Relaxed surfaces of Sn3Sb4 (R-3m)

Miller indices refer to the conventional cell with roughly a = 4.4 Å, c = 76.6 Å. A slab's termination, or an adsorbate's site, needn't be the most stable one. Unless it was free, the lattice is the bulk crystal's, which may come from another functional.

A (0001) slab (8 Sb and 6 Sn atoms), relaxed in RPBE:
14
Lattice="4.4616 0 0 -2.2308 3.8639 0 0 0 37.8284" pbc="T T F"
Sb 0 0 7.121
Sb 2.231 1.288 8.632
Sn 0 2.576 10.94
Sb 0 0 12.506
Sn 2.231 1.288 14.36
Sb 0 2.576 16.258
Sn 0 0 17.825
Sn 2.231 1.288 20.003
Sb 0 2.576 21.57
Sn 0 0 23.468
Sb 2.231 1.288 25.323
Sn 0 2.576 26.889
Sb 0 0 29.197
Sb 2.231 1.288 30.707

A (0001) slab with C added as an adsorbate (1 C, 24 Sb and 18 Sn atoms), relaxed in RPBE with the first 36 atoms held:
43
Lattice="0 7.7277 0 -6.6924 3.8639 0 0 0 37.8284" pbc="T T F"
Sb 0 0 5.871
Sb -2.231 3.864 5.871
Sb -4.462 7.728 5.871
Sb -2.231 1.288 7.382
Sb -4.462 5.152 7.382
Sb 0 5.152 7.382
Sn -4.462 2.576 9.69
Sn 0 2.576 9.69
Sn -2.231 6.44 9.69
Sb 0 0 11.256
Sb -2.231 3.864 11.256
Sb -4.462 7.728 11.256
Sn -2.231 1.288 13.11
Sn -4.462 5.152 13.11
Sn 0 5.152 13.11
Sb -4.462 2.576 15.008
Sb 0 2.576 15.008
Sb -2.231 6.44 15.008
Sn 0 0 16.575
Sn -2.231 3.864 16.575
Sn -4.462 7.728 16.575
Sn -2.231 1.288 18.753
Sn -4.462 5.152 18.753
Sn 0 5.152 18.753
Sb -4.462 2.576 20.32
Sb 0 2.576 20.32
Sb -2.231 6.44 20.32
Sn 0 0 22.218
Sn -2.231 3.864 22.218
Sn -4.462 7.728 22.218
Sb -2.231 1.288 24.073
Sb -4.462 5.152 24.073
Sb 0 5.152 24.073
Sn -4.462 2.576 25.639
Sn 0 2.576 25.639
Sn -2.231 6.44 25.639
Sb 0 0.024 27.614
Sb -2.21 3.852 27.614
Sb -4.482 7.716 27.614
Sb -1.849 1.508 29.361
Sb 0 4.711 29.361
Sb -4.843 5.372 29.361
C 0 2.576 29.679

A (0001) slab with C added as an adsorbate (1 C, 24 Sb and 18 Sn atoms), relaxed in RPBE with the first 36 atoms held:
43
Lattice="0 7.7277 0 -6.6924 3.8639 0 0 0 37.8284" pbc="T T F"
Sb 0 0 5.871
Sb -2.231 3.864 5.871
Sb -4.462 7.728 5.871
Sb -2.231 1.288 7.382
Sb -4.462 5.152 7.382
Sb 0 5.152 7.382
Sn -4.462 2.576 9.69
Sn 0 2.576 9.69
Sn -2.231 6.44 9.69
Sb 0 0 11.256
Sb -2.231 3.864 11.256
Sb -4.462 7.728 11.256
Sn -2.231 1.288 13.11
Sn -4.462 5.152 13.11
Sn 0 5.152 13.11
Sb -4.462 2.576 15.008
Sb 0 2.576 15.008
Sb -2.231 6.44 15.008
Sn 0 0 16.575
Sn -2.231 3.864 16.575
Sn -4.462 7.728 16.575
Sn -2.231 1.288 18.753
Sn -4.462 5.152 18.753
Sn 0 5.152 18.753
Sb -4.462 2.576 20.32
Sb 0 2.576 20.32
Sb -2.231 6.44 20.32
Sn 0 0 22.218
Sn -2.231 3.864 22.218
Sn -4.462 7.728 22.218
Sb -2.231 1.288 24.073
Sb -4.462 5.152 24.073
Sb 0 5.152 24.073
Sn -4.462 2.576 25.639
Sn 0 2.576 25.639
Sn -2.231 6.44 25.639
Sb -2.337 4.169 27.816
Sb -4.779 7.668 27.816
Sb -6.559 3.787 28.192
C -1.231 0.711 29.522
Sb -0.103 5.009 29.488
Sb -4.39 5.312 29.488
Sb -2.897 1.672 29.843

A (0001) slab with C added as an adsorbate (1 C, 24 Sb and 18 Sn atoms), relaxed in RPBE with the first 36 atoms held:
43
Lattice="0 7.7277 0 -6.6924 3.8639 0 0 0 37.8284" pbc="T T F"
Sb 0 0 5.871
Sb -2.231 3.864 5.871
Sb -4.462 7.728 5.871
Sb -2.231 1.288 7.382
Sb -4.462 5.152 7.382
Sb 0 5.152 7.382
Sn -4.462 2.576 9.69
Sn 0 2.576 9.69
Sn -2.231 6.44 9.69
Sb 0 0 11.256
Sb -2.231 3.864 11.256
Sb -4.462 7.728 11.256
Sn -2.231 1.288 13.11
Sn -4.462 5.152 13.11
Sn 0 5.152 13.11
Sb -4.462 2.576 15.008
Sb 0 2.576 15.008
Sb -2.231 6.44 15.008
Sn 0 0 16.575
Sn -2.231 3.864 16.575
Sn -4.462 7.728 16.575
Sn -2.231 1.288 18.753
Sn -4.462 5.152 18.753
Sn 0 5.152 18.753
Sb -4.462 2.576 20.32
Sb 0 2.576 20.32
Sb -2.231 6.44 20.32
Sn 0 0 22.218
Sn -2.231 3.864 22.218
Sn -4.462 7.728 22.218
Sb -2.231 1.288 24.073
Sb -4.462 5.152 24.073
Sb 0 5.152 24.073
Sn -4.462 2.576 25.639
Sn 0 2.576 25.639
Sn -2.231 6.44 25.639
Sb 0 7.185 27.421
C 0 1.569 27.926
Sb -2.497 4.211 27.967
Sb -4.196 8.074 27.967
Sb -1.775 1.732 29.293
Sb -4.917 5.596 29.293
Sb 0 5.158 29.44

A (0001) slab (24 Sb and 18 Sn atoms), relaxed in RPBE with the first 36 atoms held:
42
Lattice="0 7.7277 0 -6.6924 3.8639 0 0 0 37.8284" pbc="T T F"
Sb 0 0 5.871
Sb -2.231 3.864 5.871
Sb -4.462 7.728 5.871
Sb -2.231 1.288 7.382
Sb -4.462 5.152 7.382
Sb 0 5.152 7.382
Sn -4.462 2.576 9.69
Sn 0 2.576 9.69
Sn -2.231 6.44 9.69
Sb 0 0 11.256
Sb -2.231 3.864 11.256
Sb -4.462 7.728 11.256
Sn -2.231 1.288 13.11
Sn -4.462 5.152 13.11
Sn 0 5.152 13.11
Sb -4.462 2.576 15.008
Sb 0 2.576 15.008
Sb -2.231 6.44 15.008
Sn 0 0 16.575
Sn -2.231 3.864 16.575
Sn -4.462 7.728 16.575
Sn -2.231 1.288 18.753
Sn -4.462 5.152 18.753
Sn 0 5.152 18.753
Sb -4.462 2.576 20.32
Sb 0 2.576 20.32
Sb -2.231 6.44 20.32
Sn 0 0 22.218
Sn -2.231 3.864 22.218
Sn -4.462 7.728 22.218
Sb -2.231 1.288 24.073
Sb -4.462 5.152 24.073
Sb 0 5.152 24.073
Sn -4.462 2.576 25.639
Sn 0 2.576 25.639
Sn -2.231 6.44 25.639
Sb 0 0.002 27.946
Sb -2.229 3.863 27.946
Sb -4.463 7.727 27.946
Sb -4.46 5.151 29.457
Sb 0 5.154 29.457
Sb -2.233 9.015 29.457

A (0 1 -1 14) slab (32 Sb and 24 Sn atoms), relaxed in r2SCAN+rVV10 with the first 28 atoms held:
56
Lattice="4.355 0 0 0 30.4867 0 0 0 23.7176" pbc="T T F"
Sn 2.178 4.215 10.22
Sb 2.178 8.596 10.237
Sb 0 2.183 10.322
Sb 2.178 13.015 10.283
Sb 2.178 17.417 10.316
Sn 0 19.62 10.334
Sn 0 23.869 10.259
Sb 0 28.245 10.274
Sn 2.178 30.467 10.304
Sb 0 6.584 10.355
Sb 0 11.004 10.401
Sn 0 15.385 10.418
Sb 2.178 21.841 10.364
Sn 2.178 26.217 10.379
Sn 0 2.038 13.299
Sb 0 6.418 13.317
Sn 2.178 21.692 13.338
Sb 2.178 0.005 13.402
Sb 2.178 4.407 13.435
Sb 0 10.838 13.363
Sb 0 15.24 13.395
Sn 2.178 17.442 13.413
Sb 0 19.663 13.444
Sb 2.178 26.068 13.353
Sn 0 28.289 13.384
Sb 2.178 8.827 13.48
Sn 2.178 13.207 13.498
Sn 0 24.04 13.459
Sb 2.178 4.385 7.262
Sb 2.178 8.851 7.322
Sb 0 15.225 7.346
Sb 0 19.654 7.319
Sb 0 24.042 7.29
Sn 0 28.384 7.329
Sb 2.178 30.432 7.297
Sn 0 2.066 7.361
Sn 0 6.32 7.396
Sb 0 10.763 7.369
Sb 2.178 13.295 7.386
Sn 2.178 17.586 7.4
Sn 2.178 21.725 7.39
Sn 2.178 25.986 7.439
Sb 2.178 4.127 16.331
Sb 0 6.659 16.348
Sn 0 11.103 16.322
Sn 2.178 21.923 16.279
Sn 2.178 26.184 16.328
Sn 2.178 30.323 16.317
Sb 0 2.197 16.372
Sb 2.178 8.571 16.396
Sn 0 15.356 16.357
Sb 2.178 17.477 16.42
Sn 0 19.525 16.389
Sb 0 23.866 16.427
Sb 0 28.254 16.398
Sb 2.178 13.037 16.456

A (0001) slab (8 Sb and 6 Sn atoms), relaxed in r2SCAN+rVV10:
14
Lattice="4.355 0 0 -2.1775 3.7716 0 0 0 37.1122" pbc="T T F"
Sb 0 0 7.08
Sb 2.178 1.257 8.597
Sn 0 2.514 10.754
Sb 0 0 12.311
Sn 2.178 1.257 14.136
Sb 0 2.514 15.975
Sn 0 0 17.546
Sn 2.178 1.257 19.567
Sb 0 2.514 21.137
Sn 0 0 22.976
Sb 2.178 1.257 24.801
Sn 0 2.514 26.358
Sb 0 0 28.515
Sb 2.178 1.257 30.032

A (10-14) slab (24 Sb and 18 Sn atoms), relaxed in r2SCAN+rVV10:
42
Lattice="4.355 0 0 0 25.3957 0 0 0 24.8526" pbc="T T F"
Sn 0 6.172 7.115
Sn 0 18.995 7.396
Sb 2.178 10.012 7.672
Sn 2.178 22.8 7.747
Sb 0 1.389 8.039
Sb 0 13.73 8.147
Sb 2.178 5.08 8.748
Sb 0 8.552 8.919
Sb 2.178 17.727 8.97
Sb 0 21.412 9.174
Sn 2.178 25.354 9.26
Sb 2.178 12.32 9.468
Sn 0 15.934 10.112
Sn 0 3.315 10.255
Sn 2.178 6.967 11.017
Sn 2.178 19.91 10.958
Sb 0 10.794 11.511
Sn 0 23.446 11.48
Sb 2.178 1.611 11.749
Sb 2.178 14.544 12.049
Sb 0 5.496 12.349
Sb 0 18.406 12.503
Sb 2.178 9.358 12.804
Sb 2.178 22.291 13.103
Sb 0 13.108 13.342
Sn 0 0.456 13.373
Sn 2.178 16.935 13.836
Sn 2.178 3.992 13.894
Sn 0 20.587 14.598
Sn 0 7.968 14.74
Sb 2.178 11.582 15.385
Sn 2.178 23.944 15.592
Sb 0 2.49 15.678
Sb 2.178 6.175 15.883
Sb 0 15.35 15.933
Sb 2.178 18.822 16.105
Sb 0 10.172 16.705
Sb 0 22.513 16.814
Sn 2.178 1.102 17.106
Sb 2.178 13.89 17.181
Sn 0 4.907 17.456
Sn 0 17.73 17.738

A (01-15) slab (24 Sb and 18 Sn atoms), relaxed in r2SCAN+rVV10 with the first 16 atoms held:
42
Lattice="4.355 0 0 2.1775 25.6742 0 0 0 25.0735" pbc="T T F"
Sn 2.178 16.237 10.62
Sn 2.178 6.667 10.797
Sn 4.355 23.172 11.075
Sb 4.355 13.977 11.346
Sb 4.355 4.808 11.624
Sb 2.178 21.318 11.903
Sb 2.178 12.143 12.18
Sn 2.178 2.746 12.4
Sn 4.355 19.234 12.674
Sb 4.355 9.837 12.894
Sb 4.355 0.663 13.171
Sb 2.178 17.173 13.45
Sb 2.178 8.003 13.727
Sn 4.355 24.483 13.999
Sn 4.355 15.313 14.277
Sn 4.355 5.744 14.454
Sn 4.355 7.765 7.085
Sn 2.178 24.146 7.696
Sb 2.178 15.172 7.89
Sb 2.178 5.992 7.988
Sb 4.355 22.287 8.308
Sb 4.355 13.371 8.45
Sn 4.355 3.815 8.82
Sn 2.178 20.111 9.152
Sb 2.178 1.725 9.489
Sb 2.178 10.91 9.47
Sb 4.355 9.011 9.768
Sb 4.355 18.122 9.849
Sn 2.178 25.62 10.286
Sn 2.178 22.035 14.787
Sb 2.178 3.858 15.225
Sb 2.178 12.97 15.306
Sb 4.355 11.071 15.603
Sb 4.355 20.255 15.584
Sn 4.355 1.869 15.921
Sn 2.178 18.166 16.254
Sb 2.178 8.61 16.623
Sb 4.355 25.368 16.766
Sb 4.355 15.989 17.086
Sb 4.355 6.809 17.184
Sn 2.178 23.508 17.377
Sn 2.178 14.216 17.989

A (0 1 -1 11) slab (32 Sb and 24 Sn atoms), relaxed in r2SCAN+rVV10 with the first 20 atoms held:
56
Lattice="4.355 0 0 2.1775 28.4763 0 0 0 27.3338" pbc="T T F"
Sn 2.178 10.643 11.513
Sb 4.355 8.273 11.635
Sb 2.178 6.286 11.969
Sb 4.355 3.874 12.068
Sb 2.178 1.887 12.402
Sn 2.178 27.994 12.523
Sb 4.355 25.984 12.845
Sn 2.178 23.792 13.066
Sb 4.355 21.581 13.276
Sn 2.178 19.576 13.6
Sn 4.355 17.229 13.734
Sb 2.178 15.224 14.058
Sn 4.355 13.012 14.268
Sb 2.178 10.821 14.488
Sn 4.355 8.811 14.81
Sb 2.178 6.441 14.932
Sb 4.355 4.454 15.266
Sb 2.178 2.042 15.364
Sb 4.355 0.056 15.699
Sn 4.355 26.162 15.82
Sb 2.178 18.925 7.356
Sn 4.355 20.895 7.494
Sb 2.178 14.51 7.734
Sn 4.355 16.616 7.842
Sn 4.355 12.499 8.285
Sb 2.178 10.147 8.485
Sb 4.355 8.238 8.727
Sb 2.178 5.722 8.981
Sb 4.355 3.82 9.142
Sn 2.178 1.334 9.473
Sb 2.178 27.864 9.558
Sn 4.355 25.616 9.904
Sb 2.178 23.466 10.019
Sn 2.178 19.051 10.256
Sn 4.355 21.508 10.398
Sn 2.178 14.819 10.678
Sb 4.355 17.069 10.791
Sb 4.355 12.645 11.224
Sb 2.178 24.16 16.11
Sb 2.178 19.735 16.543
Sn 4.355 21.986 16.656
Sn 2.178 15.296 16.935
Sn 4.355 17.754 17.078
Sb 4.355 13.339 17.314
Sn 2.178 11.189 17.43
Sb 4.355 8.941 17.776
Sn 2.178 6.994 17.861
Sb 4.355 4.508 18.192
Sb 2.178 2.607 18.353
Sb 4.355 0.09 18.607
Sb 4.355 26.658 18.848
Sn 2.178 24.306 19.049
Sn 2.178 20.188 19.491
Sb 4.355 22.294 19.6
Sn 2.178 15.91 19.839
Sb 4.355 17.879 19.978

A (0 1 -1 17) slab (32 Sb and 24 Sn atoms), relaxed in r2SCAN+rVV10 with the first 24 atoms held:
56
Lattice="4.355 0 0 2.1775 32.809 0 0 0 25.3378" pbc="T T F"
Sn 2.178 12.128 10.431
Sb 4.355 14.161 10.519
Sn 2.178 16.352 10.744
Sb 4.355 18.561 10.983
Sn 2.178 20.59 11.068
Sn 4.355 22.916 11.408
Sb 2.178 24.946 11.494
Sn 4.355 27.154 11.733
Sb 2.178 29.345 11.957
Sn 4.355 31.378 12.046
Sb 4.355 0.915 12.403
Sb 2.178 2.929 12.475
Sb 4.355 5.311 12.863
Sb 2.178 7.325 12.935
Sn 4.355 9.671 13.292
Sb 2.178 11.704 13.381
Sn 4.355 13.895 13.605
Sb 2.178 16.104 13.844
Sn 4.355 18.133 13.929
Sn 2.178 20.459 14.27
Sb 4.355 22.489 14.355
Sn 2.178 24.697 14.594
Sb 4.355 26.888 14.819
Sn 2.178 28.922 14.907
Sb 4.355 10.229 7.258
Sb 2.178 12.123 7.387
Sn 4.355 14.632 7.634
Sb 2.178 16.675 7.739
Sn 4.355 18.736 8.009
Sb 2.178 21.057 8.133
Sn 4.355 22.973 8.46
Sn 2.178 25.374 8.578
Sb 4.355 27.416 8.733
Sn 2.178 29.511 8.998
Sb 4.355 31.836 9.132
Sn 4.355 0.952 9.386
Sb 2.178 3.439 9.522
Sb 4.355 5.323 9.796
Sb 2.178 7.788 9.999
Sb 4.355 9.732 10.125
Sb 4.355 31.317 15.213
Sb 4.355 0.452 15.339
Sb 2.178 2.918 15.542
Sb 4.355 4.802 15.815
Sn 2.178 7.288 15.952
Sb 4.355 9.213 16.206
Sn 2.178 11.538 16.339
Sb 4.355 13.633 16.604
Sn 2.178 15.675 16.759
Sn 4.355 18.077 16.878
Sb 2.178 19.992 17.205
Sn 4.355 22.314 17.328
Sb 2.178 24.375 17.599
Sn 4.355 26.417 17.704
Sb 2.178 28.926 17.95
Sb 4.355 30.82 18.08

A (0 1 -1 20) slab (32 Sb and 24 Sn atoms), relaxed in r2SCAN+rVV10 with the first 24 atoms held:
56
Lattice="4.355 0 0 0 35.3817 0 0 0 26.9676" pbc="T T F"
Sn 2.178 15.297 11.227
Sb 0 17.479 11.644
Sb 0 35.159 11.633
Sb 2.178 1.778 11.867
Sn 2.178 19.495 11.893
Sb 0 4.121 12.447
Sn 0 21.786 12.421
Sb 2.178 6.122 12.681
Sb 2.178 23.802 12.67
Sn 0 25.983 13.087
Sn 0 8.432 13.227
Sb 2.178 10.451 13.48
Sb 2.178 28.149 13.488
Sn 0 30.169 13.74
Sn 0 12.617 13.881
Sb 2.178 14.799 14.298
Sb 2.178 32.478 14.286
Sn 0 16.814 14.547
Sb 0 34.479 14.521
Sb 2.178 1.441 15.1
Sn 2.178 19.106 15.074
Sb 0 3.442 15.335
Sb 0 21.121 15.323
Sn 2.178 23.303 15.74
Sb 0 9.413 7.245
Sb 2.178 11.317 7.35
Sn 0 13.82 7.968
Sb 2.178 15.84 8.267
Sn 0 17.885 8.684
Sb 2.178 20.184 9.007
Sn 0 22.07 9.481
Sb 2.178 6.746 9.817
Sn 2.178 24.462 9.796
Sb 0 8.651 10.073
Sb 0 26.464 10.113
Sn 2.178 11.182 10.36
Sn 2.178 28.539 10.574
Sb 0 13.102 10.8
Sb 0 30.836 10.821
Sn 2.178 32.693 11.276
Sn 2.178 5.908 15.691
Sb 0 7.764 16.147
Sb 0 25.499 16.168
Sn 2.178 10.061 16.394
Sn 2.178 27.418 16.607
Sb 0 12.136 16.855
Sb 0 29.949 16.895
Sn 2.178 14.139 17.171
Sb 2.178 31.854 17.15
Sn 0 16.531 17.487
Sb 2.178 18.416 17.961
Sn 0 20.715 18.284
Sb 2.178 22.76 18.701
Sn 0 24.78 19
Sb 2.178 27.284 19.618
Sb 0 29.187 19.723

A (0 1 -1 11) slab (32 Sb and 24 Sn atoms), relaxed in r2SCAN+rVV10 with the first 20 atoms held:
56
Lattice="4.355 0 0 2.1775 28.4763 0 0 0 27.3696" pbc="T T F"
Sn 4.355 14.634 11.435
Sb 2.178 12.423 11.645
Sn 4.355 10.418 11.969
Sn 2.178 8.071 12.103
Sb 4.355 6.066 12.428
Sn 2.178 3.854 12.637
Sb 4.355 1.663 12.858
Sn 4.355 28.129 13.18
Sb 2.178 25.759 13.301
Sb 4.355 23.773 13.636
Sb 2.178 21.361 13.734
Sb 4.355 19.374 14.068
Sn 2.178 17.004 14.19
Sb 4.355 14.994 14.512
Sn 2.178 12.803 14.732
Sb 4.355 10.591 14.942
Sn 2.178 8.586 15.266
Sn 4.355 6.239 15.4
Sb 2.178 4.234 15.725
Sn 4.355 2.023 15.934
Sb 2.178 25.252 7.336
Sn 2.178 20.708 7.625
Sb 4.355 23.369 7.552
Sn 2.178 16.499 8.137
Sb 4.355 18.806 8.069
Sb 4.355 14.346 8.486
Sn 2.178 12.315 8.69
Sb 2.178 7.973 9.134
Sn 4.355 9.923 9.061
Sn 4.355 5.697 9.481
Sb 2.178 3.616 9.63
Sn 4.355 1.599 9.922
Sb 2.178 25.776 10.208
Sb 4.355 27.703 10.16
Sb 4.355 23.257 10.514
Sb 2.178 21.292 10.554
Sn 4.355 18.833 11.013
Sb 2.178 16.839 11.073
Sb 4.355 28.294 16.296
Sn 2.178 26.3 16.357
Sb 4.355 23.842 16.816
Sb 2.178 21.877 16.855
Sb 2.178 17.43 17.21
Sb 4.355 19.358 17.161
Sn 4.355 15.058 17.447
Sb 2.178 13.041 17.74
Sn 4.355 10.96 17.888
Sb 2.178 8.684 18.236
Sn 4.355 6.734 18.308
Sn 2.178 4.342 18.68
Sb 4.355 2.311 18.884
Sn 2.178 0.158 19.232
Sb 2.178 26.327 19.301
Sn 4.355 24.425 19.744
Sb 2.178 21.765 19.818
Sb 4.355 19.882 20.034

A (0 1 -1 23) slab (40 Sb and 30 Sn atoms), relaxed in r2SCAN+rVV10 with the first 26 atoms held:
70
Lattice="4.355 0 0 2.1775 38.1544 0 0 0 26.1465" pbc="T T F"
Sb 4.355 33.652 10.983
Sb 2.178 8.879 11.111
Sb 2.178 22.254 11.232
Sb 2.178 35.632 11.356
Sn 4.355 10.872 11.5
Sn 4.355 24.25 11.624
Sn 4.355 37.898 12.061
Sn 2.178 13.121 12.186
Sb 2.178 26.516 12.33
Sb 4.355 1.74 12.454
Sb 4.355 15.115 12.574
Sb 4.355 28.496 12.703
Sn 2.178 3.873 13.005
Sn 2.178 17.262 13.142
Sb 2.178 30.793 13.444
Sb 4.355 6.021 13.572
Sb 4.355 19.395 13.693
Sb 4.355 32.773 13.817
Sn 2.178 8.014 13.961
Sn 2.178 21.392 14.085
Sn 2.178 35.039 14.522
Sn 4.355 10.263 14.646
Sb 4.355 23.658 14.79
Sb 4.355 37.036 14.915
Sb 2.178 12.257 15.035
Sb 2.178 25.638 15.163
Sn 2.172 5.534 7.22
Sn 2.174 18.908 7.309
Sb 4.349 7.529 7.454
Sb 2.175 32.192 7.532
Sb 4.351 20.881 7.576
Sb 4.352 34.032 7.975
Sn 2.171 9.568 8.219
Sn 2.173 22.946 8.36
Sb 2.177 36.599 8.623
Sb 4.349 11.788 8.673
Sb 4.352 25.166 8.784
Sb 2.175 0.306 8.985
Sn 2.169 13.645 9.267
Sn 2.172 27.006 9.393
Sn 4.356 2.58 9.656
Sn 4.354 15.971 9.754
Sb 4.355 29.392 9.906
Sb 2.178 4.596 10.015
Sb 2.174 17.967 10.116
Sn 4.354 6.762 10.328
Sb 2.174 31.308 10.276
Sn 4.353 20.162 10.464
Sn 4.357 0.974 15.682
Sn 4.356 14.373 15.819
Sb 4.359 27.982 15.87
Sb 2.181 3.168 16.031
Sb 2.177 16.539 16.131
Sb 2.177 29.897 16.241
Sn 4.356 5.165 16.393
Sn 4.354 18.556 16.491
Sn 4.36 32.284 16.753
Sn 2.187 7.49 16.879
Sb 2.18 20.829 17.161
Sb 2.181 34.124 17.363
Sb 4.361 9.347 17.474
Sb 4.356 22.691 17.524
Sn 4.359 36.344 17.786
Sn 2.184 11.568 17.927
Sb 2.181 25.257 18.171
Sb 4.359 0.255 18.57
Sb 4.358 27.098 18.615
Sb 4.361 13.607 18.692
Sn 2.181 2.228 18.838
Sn 2.183 15.602 18.926

A (0 1 -1 17) slab (32 Sb and 24 Sn atoms), relaxed in r2SCAN+rVV10 with the first 22 atoms held:
56
Lattice="4.355 0 0 2.1775 32.809 0 0 0 25.3859" pbc="T T F"
Sb 2.178 9.69 10.55
Sn 4.355 11.723 10.639
Sb 2.178 14.07 10.996
Sb 4.355 16.083 11.068
Sb 2.178 18.465 11.456
Sb 4.355 20.479 11.528
Sn 2.178 22.825 11.885
Sb 4.355 24.858 11.974
Sn 2.178 27.049 12.198
Sb 4.355 29.258 12.437
Sn 2.178 31.287 12.523
Sn 2.178 0.804 12.863
Sb 4.355 2.834 12.948
Sn 2.178 5.042 13.187
Sb 4.355 7.233 13.412
Sn 2.178 9.267 13.501
Sb 4.355 11.613 13.858
Sb 2.178 13.626 13.929
Sb 4.355 16.009 14.318
Sb 2.178 18.022 14.39
Sn 4.355 20.368 14.747
Sb 2.178 22.401 14.836
Sn 2.178 5.81 7.107
Sb 4.355 7.803 7.167
Sn 2.178 9.957 7.614
Sb 4.355 12.218 7.705
Sn 2.178 14.136 8.013
Sb 4.355 16.631 8.19
Sb 2.178 18.523 8.422
Sb 4.355 21.052 8.673
Sb 2.178 22.961 8.795
Sn 4.355 25.313 9.097
Sb 2.178 27.385 9.211
Sn 4.355 29.419 9.447
Sb 2.178 31.764 9.604
Sn 2.178 0.888 9.87
Sn 4.355 3.22 9.971
Sb 2.178 5.244 10.018
Sn 4.355 7.487 10.125
Sn 4.355 24.604 15.261
Sb 2.178 26.848 15.368
Sn 4.355 28.872 15.415
Sn 2.178 31.204 15.516
Sb 2.178 0.328 15.782
Sn 4.355 2.672 15.939
Sb 2.178 4.706 16.175
Sn 4.355 6.779 16.289
Sb 2.178 9.13 16.591
Sb 4.355 11.04 16.713
Sb 2.178 13.568 16.964
Sb 4.355 15.46 17.196
Sn 2.178 17.956 17.373
Sb 4.355 19.873 17.681
Sn 2.178 22.134 17.772
Sb 4.355 24.288 18.219
Sn 2.178 26.282 18.279

A (1 2 -3 11) slab (64 Sb and 48 Sn atoms), relaxed in r2SCAN+rVV10 with the first 40 atoms held:
112
Lattice="11.5224 0 0 -4.1151 25.4357 0 0 0 25.3841" pbc="T T F"
Sn 2.469 6.197 10.813
Sb 0 8.265 10.762
Sb 4.938 4.533 10.949
Sn 7.407 2.666 11.043
Sb 9.876 0.776 11.131
Sn -0.823 22.511 11.325
Sn -3.292 24.553 11.269
Sb 1.646 20.852 11.463
Sb 6.584 17.094 11.645
Sn 4.115 18.962 11.551
Sb 0 13.363 11.832
Sn -2.469 15.43 11.781
Sb 4.938 9.61 12.015
Sb 2.469 11.724 11.974
Sn 9.876 5.904 12.208
Sb 7.407 7.972 12.157
Sb 0.823 4.24 12.344
Sn 3.292 2.373 12.438
Sb 5.761 0.483 12.526
Sn 6.584 22.218 12.72
Sn 4.115 24.26 12.664
Sn 0 18.669 12.946
Sb -2.469 20.559 12.858
Sb 2.469 16.801 13.04
Sb 7.407 13.07 13.227
Sn 4.938 15.137 13.176
Sb 0.823 9.317 13.41
Sb -1.646 11.432 13.369
Sn 5.761 5.611 13.603
Sb 3.292 7.679 13.552
Sb 8.23 3.948 13.739
Sn 10.699 2.08 13.833
Sb 1.646 0.19 13.922
Sn 2.469 21.925 14.115
Sn 0 23.967 14.059
Sn 7.407 18.376 14.341
Sb 4.938 20.266 14.253
Sb -1.646 16.508 14.435
Sb 3.292 12.777 14.622
Sn 0.823 14.844 14.571
Sb 2.407 21.657 7.109
Sb 7.312 17.917 7.244
Sn 0.14 23.456 7.535
Sn -1.796 16.256 7.629
Sn 4.908 19.777 7.602
Sb 0.809 14.197 7.692
Sb 3.209 12.631 7.828
Sb 5.827 10.464 7.942
Sb 8.218 8.885 7.965
Sb 1.778 5.245 8.181
Sn -0.747 6.786 8.309
Sb 6.696 1.522 8.408
Sn 4.051 3.208 8.466
Sb -1.655 21.458 8.73
Sn 7.497 23.225 8.701
Sn 4.75 25 8.693
Sn 0.955 19.702 8.785
Sn 5.777 16.118 8.976
Sb 3.252 17.748 8.978
Sb -0.85 12.408 9.224
Sb 8.305 14.098 9.214
Sb 1.827 10.442 9.33
Sb 4.122 8.661 9.425
Sb 9.038 4.817 9.616
Sn 6.823 6.721 9.559
Sn 0.23 3.201 9.662
Sn 3.219 22.649 9.682
Sb 2.489 1.108 9.848
Sn 8.102 19.101 9.786
Sn 0.968 25.057 9.877
Sb 5.831 21.215 10.04
Sn 1.503 15.627 10.178
Sb -0.856 17.37 10.157
Sb 4.131 13.635 10.33
Sb 6.511 11.942 10.378
Sb 9.064 9.804 10.546
Sb 5.75 11.238 14.838
Sb 8.303 9.1 15.006
Sb -0.839 7.406 15.054
Sb 4.149 3.671 15.227
Sn 1.789 5.415 15.206
Sb 4.868 25.262 15.344
Sb 0.803 19.934 15.536
Sn -1.791 21.421 15.507
Sn 6.712 1.94 15.598
Sn 3.062 17.841 15.722
Sn 7.48 23.828 15.702
Sn 7.991 14.32 15.825
Sb 5.776 16.225 15.768
Sb -0.83 12.381 15.96
Sb 1.465 10.6 16.054
Sb 6.51 6.944 16.17
Sb 4.142 8.634 16.16
Sb 0.04 3.293 16.406
Sn 9.037 4.924 16.408
Sn 2.337 1.339 16.599
Sn 5.95 21.477 16.691
Sn 3.203 23.252 16.683
Sb 0.832 25.02 16.654
Sn -0.759 17.833 16.918
Sb 8.118 19.519 16.976
Sn 4.04 14.256 17.075
Sb 1.514 15.796 17.203
Sb 8.987 10.578 17.442
Sb 6.596 12.157 17.419
Sb 0.083 8.41 17.556
Sb 2.483 6.845 17.692
Sn 9.906 1.264 17.782
Sn 5.088 4.786 17.756
Sn -0.963 23.021 17.849
Sb 7.503 3.124 18.14
Sb -3.23 24.821 18.275
